Relaxed crystal structures

InRuO4 (R-3m), relaxed in r2SCAN:
{"group": "R-3m", "cell": {"a": 3.401, "c": 18.684}, "sites": [["In", "3a", 0, 0, 0], ["Ru", "3b", 0, 0, 0.5], ["O", "6c", 0, 0, 0.1939], ["O", "6c", 0, 0, 0.3873]]}

InRuO4 (P21/c), relaxed in r2SCAN:
{"group": "P2_1/c", "cell": {"a": 6.412, "b": 4.74, "c": 5.579, "beta": 123.99}, "sites": [["Ru", "2a", 0, 0, 0], ["In", "2b", 0.5, 0, 0], ["O", "4e", 0.1296, 0.2878, 0.3085], ["O", "4e", 0.6721, 0.3344, 0.2952]]}

InRuO4 (P21212), relaxed in r2SCAN:
{"group": "P2_12_12", "cell": {"a": 5.134, "b": 4.619, "c": 5.855}, "sites": [["Ru", "2a", 0, 0, 0.9061], ["In", "2b", 0, 0.5, 0.4192], ["O", "4c", 0.1846, 0.2588, 0.1187], ["O", "4c", 0.3379, 0.7217, 0.3361]]}

InSbO4 (P21212), no spin, relaxed in r2SCAN:
{"group": "P2_12_12", "cell": {"a": 5.198, "b": 4.735, "c": 5.859}, "sites": [["Sb", "2a", 0, 0, 0.909], ["In", "2b", 0, 0.5, 0.4285], ["O", "4c", 0.1796, 0.2518, 0.1292], ["O", "4c", 0.3344, 0.7174, 0.3382]]}

InRuO4 (Cmmm), relaxed in r2SCAN:
{"group": "Cmmm", "cell": {"a": 6.639, "b": 6.894, "c": 3.126}, "sites": [["Ru", "2a", 0, 0, 0], ["In", "2c", 0.5, 0, 0.5], ["O", "4g", 0.2895, 0, 0], ["O", "4j", 0, 0.1766, 0.5]]}

InRuO4 (Pnc2), relaxed in r2SCAN:
{"group": "Pnc2", "cell": {"a": 5.321, "b": 4.622, "c": 5.655}, "sites": [["Ru", "2a", 0, 0, 0.17], ["In", "2b", 0.5, 0, 0.8471], ["O", "4c", 0.1464, 0.254, 0.4096], ["O", "4c", 0.3091, 0.7037, 0.6376]]}

InRuO4 (P21/c), relaxed in r2SCAN:
{"group": "P2_1/n", "cell": {"a": 5.76, "b": 4.656, "c": 10.384, "beta": 92.05}, "sites": [["Ru", "4e", 0.1495, -0.0188, 0.1304], ["In", "4e", 0.823, -0.0119, 0.3806], ["O", "4e", 0.096, 0.2261, 0.9752], ["O", "4e", 0.128, 0.7385, 0.2831], ["O", "4e", 0.8959, 0.185, 0.2057], ["O", "4e", 0.1196, 0.2505, 0.4473]]}

InRuO4 (Pbcn), relaxed in r2SCAN:
{"group": "Pbcn", "cell": {"a": 4.622, "b": 5.646, "c": 10.677}, "sites": [["Ru", "4a", 0, 0, 0], ["In", "4c", 0, 0.6852, 0.25], ["O", "8d", 0.2596, 0.2459, 0.0729], ["O", "8d", 0.7959, 0.9764, 0.1544]]}

InRuO4 (Pbcn), relaxed in r2SCAN:
{"group": "Pbcn", "cell": {"a": 4.687, "b": 5.629, "c": 10.608}, "sites": [["In", "4a", 0, 0, 0], ["Ru", "4c", 0, 0.671, 0.25], ["O", "8d", 0.32, 0.1983, 0.0892], ["O", "8d", 0.7568, 0.9345, 0.1806]]}

InSbO4 (Pbcn), no spin, relaxed in r2SCAN:
{"group": "Pbcn", "cell": {"a": 4.776, "b": 5.705, "c": 10.689}, "sites": [["In", "4a", 0, 0, 0], ["Sb", "4c", 0, 0.6744, 0.25], ["O", "8d", 0.3142, 0.2047, 0.0889], ["O", "8d", 0.7604, 0.9393, 0.177]]}

InRuO4 (P21/c), relaxed in r2SCAN:
{"group": "P2_1/c", "cell": {"a": 7.414, "b": 5.185, "c": 7.308, "beta": 101.12}, "sites": [["In", "4e", 0.1602, 0.2354, 0.3654], ["Ru", "4e", 0.3341, 0.7406, 0.1901], ["O", "4e", 0.1017, 0.5596, 0.1842], ["O", "4e", 0.1965, 0.0429, 0.1079], ["O", "4e", 0.3233, 0.6137, 0.9399], ["O", "4e", 0.4359, 0.084, 0.8029]]}

InSbO4 (P21/c), no spin, relaxed in r2SCAN:
{"group": "P2_1/c", "cell": {"a": 7.517, "b": 5.245, "c": 7.433, "beta": 100.9}, "sites": [["In", "4e", 0.1586, 0.2426, 0.3574], ["Sb", "4e", 0.3312, 0.7477, 0.1853], ["O", "4e", 0.1001, 0.5698, 0.1861], ["O", "4e", 0.1931, 0.0547, 0.1032], ["O", "4e", 0.3222, 0.6039, 0.9363], ["O", "4e", 0.4335, 0.0776, 0.8061]]}
